Relaxed structures from a DFT study of Ti(CH3CH(CH3)O)3 adsorbed on Si-terminated C49-TiSi2(021) (axes a < c < b)

They can include metastable forms and reference structures, such as a clean host or a free molecule. Learned potentials proposed many of the starting structures, and made any amorphous part.

A slab (C9H21O3Si84Ti43), relaxed in rev-vdW-DF2 with the first 70 atoms held:
160
Lattice="14.5656 0 0 -6.4782 13.0456 0 0 0 27.5" pbc="T T F"
Si 7.088 1.365 6
Si 4.082 3.228 6
Si 1.076 5.092 6
Si -1.93 6.956 6
Si 9.629 8.819 6
Si 6.623 10.683 6
Si 3.616 12.547 6
Si 0.186 0.299 6.371
Si 11.745 2.163 6.371
Si 8.739 4.027 6.371
Si 5.732 5.89 6.371
Si 2.726 7.754 6.371
Si -0.28 9.618 6.371
Si -3.286 11.481 6.371
Ti 4.557 0.638 7.026
Ti 1.551 2.502 7.026
Ti -1.455 4.365 7.026
Ti 10.104 6.229 7.026
Ti 7.098 8.092 7.026
Ti 4.091 9.956 7.026
Ti 1.085 11.82 7.026
Ti 9.312 1.595 7.299
Ti 6.306 3.459 7.299
Ti 3.3 5.322 7.299
Ti 0.293 7.186 7.299
Ti -2.713 9.05 7.299
Ti 8.846 10.913 7.299
Ti 5.84 12.777 7.299
Si 2.124 0.07 7.954
Si -0.882 1.933 7.954
Si 10.677 3.797 7.954
Si 7.671 5.661 7.954
Si 4.665 7.524 7.954
Si 1.658 9.388 7.954
Si -1.348 11.252 7.954
Si 6.78 0.868 8.325
Si 3.774 2.732 8.325
Si 0.768 4.595 8.325
Si -2.238 6.459 8.325
Si 9.321 8.323 8.325
Si 6.315 10.186 8.325
Si 3.309 12.05 8.325
Si 10.971 0.914 9.162
Si 7.964 2.778 9.162
Si 4.958 4.641 9.162
Si 1.952 6.505 9.162
Si -1.054 8.369 9.162
Si -4.061 10.232 9.162
Si 7.499 12.096 9.162
Si 1.062 1.712 9.533
Si 12.621 3.576 9.533
Si 9.615 5.44 9.533
Si 6.608 7.303 9.533
Si 3.602 9.167 9.533
Si 0.596 11.031 9.533
Si -2.41 12.894 9.533
Ti 8.439 0.187 10.188
Ti 5.433 2.051 10.188
Ti 2.427 3.915 10.188
Ti -0.579 5.778 10.188
Ti -3.586 7.642 10.188
Ti 7.974 9.506 10.188
Ti 4.967 11.369 10.188
Ti 13.194 1.145 10.46
Ti 10.188 3.008 10.46
Ti 7.182 4.872 10.46
Ti 4.176 6.736 10.46
Ti 1.169 8.599 10.46
Ti -1.837 10.463 10.46
Ti -4.843 12.326 10.46
Si 2.993 1.477 11.143
Si -0.013 3.335 11.145
Si 11.554 5.207 11.122
Si 8.54 7.069 11.144
Si 5.535 8.932 11.145
Si 2.538 10.796 11.143
Si -0.488 12.659 11.131
Si 10.675 0.399 11.485
Si 7.615 2.257 11.495
Si 4.621 4.106 11.519
Si 1.614 5.956 11.52
Si -1.398 7.816 11.521
Si -4.398 9.688 11.52
Si 7.174 11.564 11.516
Si 0.269 0.436 12.325
Si 11.827 2.292 12.315
Si 5.811 6.015 12.325
Si 2.802 7.864 12.315
Si -0.216 9.727 12.311
Si -3.212 11.598 12.321
Si 8.809 4.138 12.357
Si 4.962 1.306 12.826
Si 1.95 3.162 12.831
Si -1.041 5.022 12.806
Si 10.515 6.887 12.799
Si 7.513 8.752 12.828
Si 1.466 12.467 12.775
Si 4.515 10.588 12.856
Ti 9.35 1.679 13.25
Ti 6.333 3.528 13.329
Ti 3.334 5.379 13.347
Ti 0.327 7.241 13.335
Ti -2.677 9.107 13.342
Ti 8.889 10.976 13.339
Ti 5.895 12.85 13.328
Ti 11.077 4.407 13.54
Ti 2.015 9.97 13.548
Ti 2.5 0.675 13.614
Ti -0.566 2.534 13.631
Ti 8.06 6.249 13.622
Ti 5.04 8.128 13.615
Ti -0.965 11.847 13.593
Si 3.429 12.357 14.223
Si 6.882 1 14.324
Si -2.17 6.556 14.345
Si 3.837 2.842 14.37
Si 0.809 4.694 14.373
Si 9.401 8.411 14.362
Si 6.405 10.309 14.369
Si 0.107 0.194 14.638
Si 5.676 5.777 14.641
Si 2.65 7.646 14.629
Si -0.341 9.504 14.624
Si -3.347 11.377 14.637
Si 11.557 2.117 14.742
Si 8.742 3.848 14.691
O 2.917 12.454 15.944
Ti 8.933 1.372 16.04
H 2.512 10.437 16.19
O 10.849 1.871 16.41
H 6.327 3.209 16.7
C 2.696 11.308 16.852
H 12.234 4.168 17.048
H 4.822 10.91 16.981
H 0.591 11.772 17.047
H 13.501 1.934 17.172
O 7.876 2.021 17.329
H 5.412 1.05 17.494
H 10.542 4.246 17.607
C 3.963 11.074 17.649
C 11.428 2.267 17.711
C 6.701 2.781 17.652
C 1.463 11.577 17.689
H 12.659 0.476 17.761
C 11.521 3.779 17.791
C 12.76 1.562 17.896
H 7.852 4.553 18.125
C 5.646 1.844 18.218
H 3.844 10.179 18.278
H 1.245 10.696 18.31
H 4.173 11.934 18.304
H 4.72 2.402 18.422
H 1.616 12.441 18.355
H 10.699 1.897 18.453
C 7.092 3.91 18.591
H 11.867 4.074 18.793
H 6.213 4.529 18.822
H 13.142 1.758 18.909
H 5.995 1.386 19.157
H 7.495 3.507 19.534

A slab (C9H21O3Si84Ti43), relaxed in rev-vdW-DF2 with the first 70 atoms held:
160
Lattice="14.5656 0 0 -6.4782 13.0456 0 0 0 27.5" pbc="T T F"
Si 7.088 1.365 6
Si 4.082 3.228 6
Si 1.076 5.092 6
Si -1.93 6.956 6
Si 9.629 8.819 6
Si 6.623 10.683 6
Si 3.616 12.547 6
Si 0.186 0.299 6.371
Si 11.745 2.163 6.371
Si 8.739 4.027 6.371
Si 5.732 5.89 6.371
Si 2.726 7.754 6.371
Si -0.28 9.618 6.371
Si -3.286 11.481 6.371
Ti 4.557 0.638 7.026
Ti 1.551 2.502 7.026
Ti -1.455 4.365 7.026
Ti 10.104 6.229 7.026
Ti 7.098 8.092 7.026
Ti 4.091 9.956 7.026
Ti 1.085 11.82 7.026
Ti 9.312 1.595 7.299
Ti 6.306 3.459 7.299
Ti 3.3 5.322 7.299
Ti 0.293 7.186 7.299
Ti -2.713 9.05 7.299
Ti 8.846 10.913 7.299
Ti 5.84 12.777 7.299
Si 2.124 0.07 7.954
Si -0.882 1.933 7.954
Si 10.677 3.797 7.954
Si 7.671 5.661 7.954
Si 4.665 7.524 7.954
Si 1.658 9.388 7.954
Si -1.348 11.252 7.954
Si 6.78 0.868 8.325
Si 3.774 2.732 8.325
Si 0.768 4.595 8.325
Si -2.238 6.459 8.325
Si 9.321 8.323 8.325
Si 6.315 10.186 8.325
Si 3.309 12.05 8.325
Si 10.971 0.914 9.162
Si 7.964 2.778 9.162
Si 4.958 4.641 9.162
Si 1.952 6.505 9.162
Si -1.054 8.369 9.162
Si -4.061 10.232 9.162
Si 7.499 12.096 9.162
Si 1.062 1.712 9.533
Si 12.621 3.576 9.533
Si 9.615 5.44 9.533
Si 6.608 7.303 9.533
Si 3.602 9.167 9.533
Si 0.596 11.031 9.533
Si -2.41 12.894 9.533
Ti 8.439 0.187 10.188
Ti 5.433 2.051 10.188
Ti 2.427 3.915 10.188
Ti -0.579 5.778 10.188
Ti -3.586 7.642 10.188
Ti 7.974 9.506 10.188
Ti 4.967 11.369 10.188
Ti 13.194 1.145 10.46
Ti 10.188 3.008 10.46
Ti 7.182 4.872 10.46
Ti 4.176 6.736 10.46
Ti 1.169 8.599 10.46
Ti -1.837 10.463 10.46
Ti -4.843 12.326 10.46
Si 2.994 1.484 11.146
Si -0.008 3.339 11.145
Si 11.551 5.202 11.143
Si 8.545 7.073 11.121
Si 5.533 8.927 11.145
Si 2.531 10.794 11.145
Si -0.47 12.649 11.133
Si 10.641 0.373 11.519
Si 7.653 2.233 11.494
Si 4.629 4.146 11.485
Si 1.62 5.979 11.515
Si -1.391 7.825 11.519
Si -4.403 9.68 11.521
Si 7.157 11.55 11.521
Si 0.252 0.417 12.315
Si 11.821 2.289 12.325
Si 5.813 6.024 12.306
Si 2.812 7.89 12.328
Si -0.208 9.737 12.321
Si -3.216 11.589 12.312
Si 8.807 4.139 12.355
Si 4.967 1.268 12.779
Si -1.052 5.031 12.824
Si 10.51 6.889 12.798
Si 7.503 8.756 12.806
Si 4.504 10.607 12.831
Si 1.501 12.483 12.831
Si 1.929 3.163 12.861
Ti 9.361 1.651 13.329
Ti 6.366 3.527 13.253
Ti 3.339 5.406 13.325
Ti 0.33 7.252 13.339
Ti -2.677 9.106 13.341
Ti 8.88 10.968 13.335
Ti 5.875 12.833 13.347
Ti 8.039 6.29 13.537
Ti 2.488 0.648 13.554
Ti -0.51 2.539 13.615
Ti 11.03 4.408 13.622
Ti 5.064 8.074 13.632
Ti 2.033 9.994 13.615
Ti -0.985 11.86 13.596
Si 3.998 2.986 14.225
Si 6.846 1.026 14.332
Si 9.377 8.424 14.347
Si 0.832 4.737 14.366
Si -2.196 6.569 14.362
Si 6.386 10.268 14.371
Si 3.38 12.155 14.37
Si 0.121 0.185 14.629
Si 11.668 2.062 14.64
Si 2.671 7.637 14.643
Si -0.347 9.516 14.637
Si -3.36 11.368 14.623
Si 8.578 3.95 14.688
Si 5.767 5.698 14.717
H 2.873 1.079 16.039
O 4.293 2.589 15.957
Ti 6.264 3.061 16.054
O 5.853 5.018 16.4
H 8.962 1.328 16.615
C 3.403 1.73 16.767
H 1.847 3.238 16.777
H 4.952 0.254 17.084
H 8.047 6.399 17.107
H 5.61 6.884 17.23
O 7.331 2.361 17.308
C 2.395 2.599 17.486
C 8.513 1.596 17.594
C 5.989 5.904 17.571
C 4.244 0.857 17.672
H 0.94 12.777 17.697
H 9.749 3.364 17.798
H 1.662 1.958 18
C 7.452 6.021 17.951
H 3.586 0.172 18.228
H 2.891 3.233 18.235
C 8.111 0.32 18.315
H 7.852 5.042 18.257
H 4.058 5.295 18.337
H 4.806 1.463 18.4
C 9.491 2.462 18.371
H 2.523 12.749 18.507
H 10.418 1.901 18.56
C 5.101 5.362 18.675
H 7.561 6.721 18.793
H 5.444 4.364 18.994
H 7.628 0.551 19.277
H 9.06 2.762 19.339
H 5.141 6.029 19.549

A slab (C9H21O3Si84Ti43), relaxed in rev-vdW-DF2 with the first 70 atoms held:
160
Lattice="14.5656 0 0 -6.4782 13.0456 0 0 0 27.5" pbc="T T F"
Si 7.088 1.365 6
Si 4.082 3.228 6
Si 1.076 5.092 6
Si -1.93 6.956 6
Si 9.629 8.819 6
Si 6.623 10.683 6
Si 3.616 12.547 6
Si 0.186 0.299 6.371
Si 11.745 2.163 6.371
Si 8.739 4.027 6.371
Si 5.732 5.89 6.371
Si 2.726 7.754 6.371
Si -0.28 9.618 6.371
Si -3.286 11.481 6.371
Ti 4.557 0.638 7.026
Ti 1.551 2.502 7.026
Ti -1.455 4.365 7.026
Ti 10.104 6.229 7.026
Ti 7.098 8.092 7.026
Ti 4.091 9.956 7.026
Ti 1.085 11.82 7.026
Ti 9.312 1.595 7.299
Ti 6.306 3.459 7.299
Ti 3.3 5.322 7.299
Ti 0.293 7.186 7.299
Ti -2.713 9.05 7.299
Ti 8.846 10.913 7.299
Ti 5.84 12.777 7.299
Si 2.124 0.07 7.954
Si -0.882 1.933 7.954
Si 10.677 3.797 7.954
Si 7.671 5.661 7.954
Si 4.665 7.524 7.954
Si 1.658 9.388 7.954
Si -1.348 11.252 7.954
Si 6.78 0.868 8.325
Si 3.774 2.732 8.325
Si 0.768 4.595 8.325
Si -2.238 6.459 8.325
Si 9.321 8.323 8.325
Si 6.315 10.186 8.325
Si 3.309 12.05 8.325
Si 10.971 0.914 9.162
Si 7.964 2.778 9.162
Si 4.958 4.641 9.162
Si 1.952 6.505 9.162
Si -1.054 8.369 9.162
Si -4.061 10.232 9.162
Si 7.499 12.096 9.162
Si 1.062 1.712 9.533
Si 12.621 3.576 9.533
Si 9.615 5.44 9.533
Si 6.608 7.303 9.533
Si 3.602 9.167 9.533
Si 0.596 11.031 9.533
Si -2.41 12.894 9.533
Ti 8.439 0.187 10.188
Ti 5.433 2.051 10.188
Ti 2.427 3.915 10.188
Ti -0.579 5.778 10.188
Ti -3.586 7.642 10.188
Ti 7.974 9.506 10.188
Ti 4.967 11.369 10.188
Ti 13.194 1.145 10.46
Ti 10.188 3.008 10.46
Ti 7.182 4.872 10.46
Ti 4.176 6.736 10.46
Ti 1.169 8.599 10.46
Ti -1.837 10.463 10.46
Ti -4.843 12.326 10.46
Si 2.985 1.478 11.133
Si -0.011 3.341 11.145
Si 11.547 5.199 11.145
Si 8.547 7.072 11.121
Si 5.534 8.932 11.143
Si 2.528 10.796 11.145
Si -0.467 12.659 11.145
Si 10.647 0.382 11.515
Si 7.668 2.263 11.485
Si 4.608 4.12 11.494
Si 1.614 5.969 11.519
Si -1.392 7.82 11.521
Si -4.404 9.68 11.521
Si 7.162 11.553 11.519
Si 0.26 0.417 12.321
Si 11.829 2.3 12.328
Si 8.822 4.159 12.307
Si 2.805 7.878 12.325
Si -0.204 9.729 12.315
Si -3.221 11.592 12.312
Si 5.802 6.002 12.356
Si 4.94 1.285 12.778
Si 1.959 3.169 12.831
Si -1.056 5.024 12.831
Si 10.518 6.887 12.806
Si 7.508 8.75 12.798
Si 4.509 10.614 12.824
Si 1.51 12.453 12.861
Ti 9.369 1.668 13.325
Ti 6.34 3.543 13.252
Ti 3.327 5.391 13.329
Ti 0.328 7.242 13.347
Ti -2.679 9.105 13.335
Ti 8.881 10.971 13.341
Ti 5.883 12.839 13.339
Ti 8.07 6.271 13.537
Ti 2.508 0.665 13.596
Ti -0.507 2.539 13.615
Ti 10.991 4.399 13.633
Ti 5.055 8.112 13.622
Ti 2.036 9.991 13.615
Ti -0.991 11.834 13.553
Si 6.91 1.182 14.223
Si 3.887 2.859 14.33
Si 9.387 8.417 14.347
Si 0.83 4.706 14.37
Si -2.197 6.559 14.372
Si 6.395 10.273 14.362
Si 3.407 12.171 14.366
Si 0.124 0.195 14.637
Si 11.665 2.061 14.643
Si 2.67 7.64 14.64
Si -0.354 9.508 14.629
Si -3.353 11.365 14.623
Si 8.549 3.974 14.719
Si 5.734 5.711 14.689
O 6.426 1.268 15.954
H -0.723 12.352 16.044
Ti 5.965 3.242 16.054
O 7.898 3.753 16.402
H 3.201 4.866 16.614
C 6.075 0.086 16.77
H 1.657 12.46 16.801
H 4.044 0.767 17.066
H 8.118 6.347 17.082
H 9.665 4.405 17.23
O 4.856 3.873 17.307
C 0.831 12.651 17.502
H 2.47 2.741 17.641
C 8.62 4.295 17.57
C 3.631 4.568 17.592
C 4.903 0.427 17.663
H 4.634 6.472 17.848
C 8.051 5.653 17.933
H 0.603 11.708 18.021
H 7.632 0.347 18.248
H 6.997 5.563 18.236
H -1.878 12.576 18.223
C 2.67 3.613 18.281
H 5.171 1.213 18.387
H 8.965 2.311 18.362
C 3.944 5.817 18.4
H 1.712 4.12 18.471
H 3.019 6.38 18.591
C 8.543 3.272 18.686
H 8.62 6.079 18.772
H 7.497 3.12 19.002
H 3.084 3.269 19.241
H 4.399 5.551 19.367
H 9.112 3.626 19.558

A slab (C9H21O3Si84Ti43), relaxed in rev-vdW-DF2 with the first 70 atoms held:
160
Lattice="14.5656 0 0 -6.4782 13.0456 0 0 0 27.5" pbc="T T F"
Si 7.088 1.365 6
Si 4.082 3.228 6
Si 1.076 5.092 6
Si -1.93 6.956 6
Si 9.629 8.819 6
Si 6.623 10.683 6
Si 3.616 12.547 6
Si 0.186 0.299 6.371
Si 11.745 2.163 6.371
Si 8.739 4.027 6.371
Si 5.732 5.89 6.371
Si 2.726 7.754 6.371
Si -0.28 9.618 6.371
Si -3.286 11.481 6.371
Ti 4.557 0.638 7.026
Ti 1.551 2.502 7.026
Ti -1.455 4.365 7.026
Ti 10.104 6.229 7.026
Ti 7.098 8.092 7.026
Ti 4.091 9.956 7.026
Ti 1.085 11.82 7.026
Ti 9.312 1.595 7.299
Ti 6.306 3.459 7.299
Ti 3.3 5.322 7.299
Ti 0.293 7.186 7.299
Ti -2.713 9.05 7.299
Ti 8.846 10.913 7.299
Ti 5.84 12.777 7.299
Si 2.124 0.07 7.954
Si -0.882 1.933 7.954
Si 10.677 3.797 7.954
Si 7.671 5.661 7.954
Si 4.665 7.524 7.954
Si 1.658 9.388 7.954
Si -1.348 11.252 7.954
Si 6.78 0.868 8.325
Si 3.774 2.732 8.325
Si 0.768 4.595 8.325
Si -2.238 6.459 8.325
Si 9.321 8.323 8.325
Si 6.315 10.186 8.325
Si 3.309 12.05 8.325
Si 10.971 0.914 9.162
Si 7.964 2.778 9.162
Si 4.958 4.641 9.162
Si 1.952 6.505 9.162
Si -1.054 8.369 9.162
Si -4.061 10.232 9.162
Si 7.499 12.096 9.162
Si 1.062 1.712 9.533
Si 12.621 3.576 9.533
Si 9.615 5.44 9.533
Si 6.608 7.303 9.533
Si 3.602 9.167 9.533
Si 0.596 11.031 9.533
Si -2.41 12.894 9.533
Ti 8.439 0.187 10.188
Ti 5.433 2.051 10.188
Ti 2.427 3.915 10.188
Ti -0.579 5.778 10.188
Ti -3.586 7.642 10.188
Ti 7.974 9.506 10.188
Ti 4.967 11.369 10.188
Ti 13.194 1.145 10.46
Ti 10.188 3.008 10.46
Ti 7.182 4.872 10.46
Ti 4.176 6.736 10.46
Ti 1.169 8.599 10.46
Ti -1.837 10.463 10.46
Ti -4.843 12.326 10.46
Si 2.994 1.477 11.144
Si -0.013 3.335 11.145
Si 11.553 5.207 11.122
Si 8.54 7.069 11.144
Si 5.535 8.932 11.145
Si 2.538 10.796 11.143
Si -0.488 12.659 11.132
Si 10.675 0.399 11.485
Si 7.615 2.257 11.495
Si 4.62 4.106 11.519
Si 1.614 5.956 11.521
Si -1.398 7.816 11.521
Si -4.397 9.688 11.52
Si 7.175 11.564 11.516
Si 0.269 0.436 12.325
Si 11.827 2.293 12.314
Si 5.811 6.015 12.325
Si 2.802 7.864 12.315
Si -0.215 9.727 12.312
Si -3.212 11.598 12.321
Si 8.808 4.138 12.357
Si 4.963 1.306 12.826
Si 1.95 3.161 12.831
Si -1.042 5.022 12.805
Si 10.515 6.887 12.799
Si 7.513 8.752 12.828
Si 1.466 12.467 12.775
Si 4.516 10.587 12.854
Ti 9.35 1.679 13.252
Ti 6.332 3.527 13.329
Ti 3.334 5.379 13.348
Ti 0.327 7.241 13.335
Ti -2.676 9.108 13.342
Ti 8.889 10.976 13.338
Ti 5.896 12.85 13.328
Ti 11.077 4.407 13.541
Ti 2.016 9.971 13.549
Ti 2.5 0.675 13.614
Ti -0.566 2.534 13.631
Ti 8.06 6.249 13.622
Ti 5.041 8.128 13.616
Ti -0.964 11.848 13.594
Si 3.431 12.355 14.22
Si 6.883 0.998 14.327
Si -2.169 6.556 14.344
Si 3.837 2.841 14.371
Si 0.808 4.695 14.373
Si 9.401 8.411 14.362
Si 6.405 10.309 14.369
Si 0.107 0.194 14.638
Si 5.676 5.777 14.641
Si 2.65 7.646 14.629
Si -0.338 9.504 14.625
Si -3.347 11.377 14.637
Si 11.558 2.118 14.741
Si 8.74 3.848 14.691
O 2.929 12.455 15.94
Ti 8.947 1.374 16.041
H 2.653 10.426 16.239
O 10.861 1.873 16.417
H 6.264 3.098 16.699
C 2.784 11.322 16.879
H 12.071 4.269 17.034
H 4.932 11.068 17.008
H -1.049 2.142 17.141
H 0.657 11.661 17.076
O 7.883 2.008 17.331
H 5.474 0.943 17.63
H 10.392 4.215 17.634
H 12.797 0.62 17.736
C 11.431 2.31 17.709
C 6.688 2.734 17.657
C 4.067 11.192 17.676
C 1.543 11.54 17.717
C 11.408 3.825 17.792
C 12.816 1.711 17.872
H 7.771 4.579 17.998
C 5.696 1.782 18.305
H 4.009 10.309 18.33
H 4.223 12.082 18.306
H 1.384 10.668 18.368
H 1.646 12.433 18.354
H 10.746 1.883 18.463
H 4.753 2.309 18.515
C 7.06 3.925 18.525
H 11.753 4.145 18.787
H 6.162 4.516 18.759
H 13.195 1.933 18.881
H 6.097 1.386 19.251
H 7.516 3.59 19.469
